Relaxed structures: Fm-3m Fe3Al(111) on Fm-3m SrF2(111)

1 cell of Fe3Al(111) on 1 of SrF2(111), with [01-1] along [10-1]; the film is strained by +0.3% and +0.3% in the plane and −0.4% along its normal. The learned potential PET-MAD placed the film on the substrate, for up to three pairs of terminations. DFT then relaxed up to 6 Å on each side of the interface, with the rest of the substrate held and the rest of the film rigid, and the same atoms of each slab alone.

The interface (4 Al, 12 F, 12 Fe and 6 Sr atoms), relaxed in r2SCAN+rVV10:
34
Lattice="4.0827 0 0 -2.0414 3.5358 0 0 0 46.08" pbc="T T F"
F 0.004 0.002 6.807
Sr 2.043 1.178 7.623
F 0.004 2.357 8.461
F 2.043 1.18 10.099
Sr -0.002 2.357 10.939
F 0 0 11.775
F 0 2.357 13.442
Sr 0 0 14.276
F 2.041 1.179 15.109
F 0 0 16.776
Sr 2.041 1.179 17.609
F 0 2.357 18.443
F 2.041 1.179 20.109
Sr 0 2.358 20.933
F 0 0.001 21.771
F 0 2.361 23.413
Sr 0 0.004 24.247
F 2.042 1.183 24.921
Fe 2.045 1.187 26.928
Fe 0.001 2.369 27.827
Fe 0.004 0.012 28.288
Al 2.044 1.191 29.376
Fe 0.001 2.371 30.214
Fe -0.003 0.015 31.015
Fe 2.036 1.196 31.839
Al -0.009 2.377 32.674
Fe -0.009 0.02 33.501
Fe 2.032 1.198 34.329
Fe -0.009 2.377 35.156
Al -0.009 0.02 35.984
Fe 2.032 1.198 36.811
Fe -0.009 2.377 37.639
Fe -0.009 0.02 38.466
Al 2.032 1.198 39.294

The strained slab of Fm-3m Fe3Al(111) alone (4 Al and 12 Fe atoms), relaxed in r2SCAN+rVV10:
16
Lattice="4.0827 0 0 -2.0414 3.5358 0 0 0 25.6" pbc="T T F"
Fe 2.047 1.19 6.628
Fe 0.004 2.37 7.541
Fe 0.005 0.013 8.031
Al 2.046 1.191 9.104
Fe 0.004 2.37 9.926
Fe 0.004 0.013 10.73
Fe 2.044 1.192 11.563
Al 0 2.372 12.386
Fe 0 0.015 13.214
Fe 2.042 1.194 14.041
Fe 0 2.372 14.869
Al 0 0.015 15.696
Fe 2.042 1.194 16.524
Fe 0 2.372 17.352
Fe 0 0.015 18.179
Al 2.042 1.194 19.007

The interface (4 Al, 12 F, 12 Fe and 6 Sr atoms), relaxed in r2SCAN+rVV10:
34
Lattice="4.0827 0 0 -2.0414 3.5358 0 0 0 46.08" pbc="T T F"
F 0.004 0.002 6.732
Sr 2.043 1.178 7.548
F 0.004 2.357 8.386
F 2.043 1.18 10.024
Sr -0.002 2.357 10.864
F 0 0 11.7
F 0 2.357 13.367
Sr 0 0 14.201
F 2.041 1.179 15.034
F 0 0 16.701
Sr 2.041 1.179 17.534
F 0 2.357 18.367
F 2.041 1.179 20.034
Sr -0.001 2.359 20.871
F 4.081 0.002 21.719
F -0.006 2.364 23.375
Sr 4.075 0.008 24.215
F 2.033 1.188 24.949
Fe 2.027 1.196 26.973
Fe 4.067 0.018 27.793
Al -0.016 2.376 28.438
Fe 2.026 1.197 29.373
Fe 4.072 0.017 30.248
Fe -0.008 2.373 31.013
Al 2.037 1.192 31.866
Fe 0 0.011 32.717
Fe 0 2.369 33.545
Fe 2.042 1.19 34.372
Al 0 0.011 35.2
Fe 0 2.369 36.027
Fe 2.042 1.19 36.855
Fe 0 0.011 37.682
Al 0 2.369 38.51
Fe 2.042 1.19 39.337

The strained slab of Fm-3m Fe3Al(111) alone (4 Al and 12 Fe atoms), relaxed in r2SCAN+rVV10:
16
Lattice="4.0827 0 0 -2.0414 3.5358 0 0 0 25.6" pbc="T T F"
Fe 2.008 1.211 6.736
Fe 4.051 0.032 7.489
Al -0.032 2.389 8.12
Fe 2.013 1.209 9.066
Fe 4.058 0.028 9.921
Fe -0.021 2.383 10.699
Al 2.025 1.201 11.543
Fe -0.01 0.019 12.386
Fe -0.01 2.376 13.214
Fe 2.031 1.198 14.041
Al -0.01 0.019 14.869
Fe -0.01 2.376 15.696
Fe 2.031 1.198 16.524
Fe -0.01 0.019 17.352
Al -0.01 2.376 18.179
Fe 2.031 1.198 19.007

The interface (4 Al, 12 F, 12 Fe and 6 Sr atoms), relaxed in r2SCAN+rVV10:
34
Lattice="4.0827 0 0 -2.0414 3.5358 0 0 0 46.08" pbc="T T F"
F 0.004 0.002 6.785
Sr 2.043 1.178 7.601
F 0.004 2.357 8.44
F 2.043 1.18 10.078
Sr -0.002 2.357 10.917
F 0 0 11.754
F 0 2.357 13.421
Sr 0 0 14.254
F 2.041 1.179 15.087
F 0 0 16.754
Sr 2.041 1.179 17.587
F 0 2.357 18.421
F 2.041 1.179 20.088
Sr 0.002 2.354 20.924
F -2.038 3.532 21.773
F 0.007 2.345 23.413
Sr -2.033 3.524 24.274
F 2.051 1.164 24.994
Al 2.05 1.183 26.88
Fe 0.012 2.35 27.791
Fe -2.035 3.533 28.394
Fe 2.035 1.199 29.312
Al -0.007 2.385 30.199
Fe -0.007 0.03 30.919
Fe 2.035 1.211 31.809
Fe -0.005 2.392 32.634
Al -0.005 0.035 33.462
Fe 2.036 1.213 34.289
Fe -0.005 2.392 35.117
Fe -0.005 0.035 35.944
Al 2.036 1.213 36.772
Fe -0.005 2.392 37.599
Fe -0.005 0.035 38.427
Fe 2.036 1.213 39.255

The strained slab of Fm-3m Fe3Al(111) alone (4 Al and 12 Fe atoms), relaxed in r2SCAN+rVV10:
16
Lattice="4.0827 0 0 -2.0414 3.5358 0 0 0 25.6" pbc="T T F"
Al 2.056 1.185 6.625
Fe 0.016 2.363 7.413
Fe 0.011 0.009 8.235
Fe 2.049 1.189 9.079
Al 0.009 2.367 9.918
Fe 0.01 0.009 10.714
Fe 2.051 1.188 11.553
Fe 0.01 2.366 12.386
Al 0.01 0.009 13.214
Fe 2.051 1.188 14.041
Fe 0.01 2.366 14.869
Fe 0.01 0.009 15.696
Al 2.051 1.188 16.524
Fe 0.01 2.366 17.352
Fe 0.01 0.009 18.179
Fe 2.051 1.188 19.007
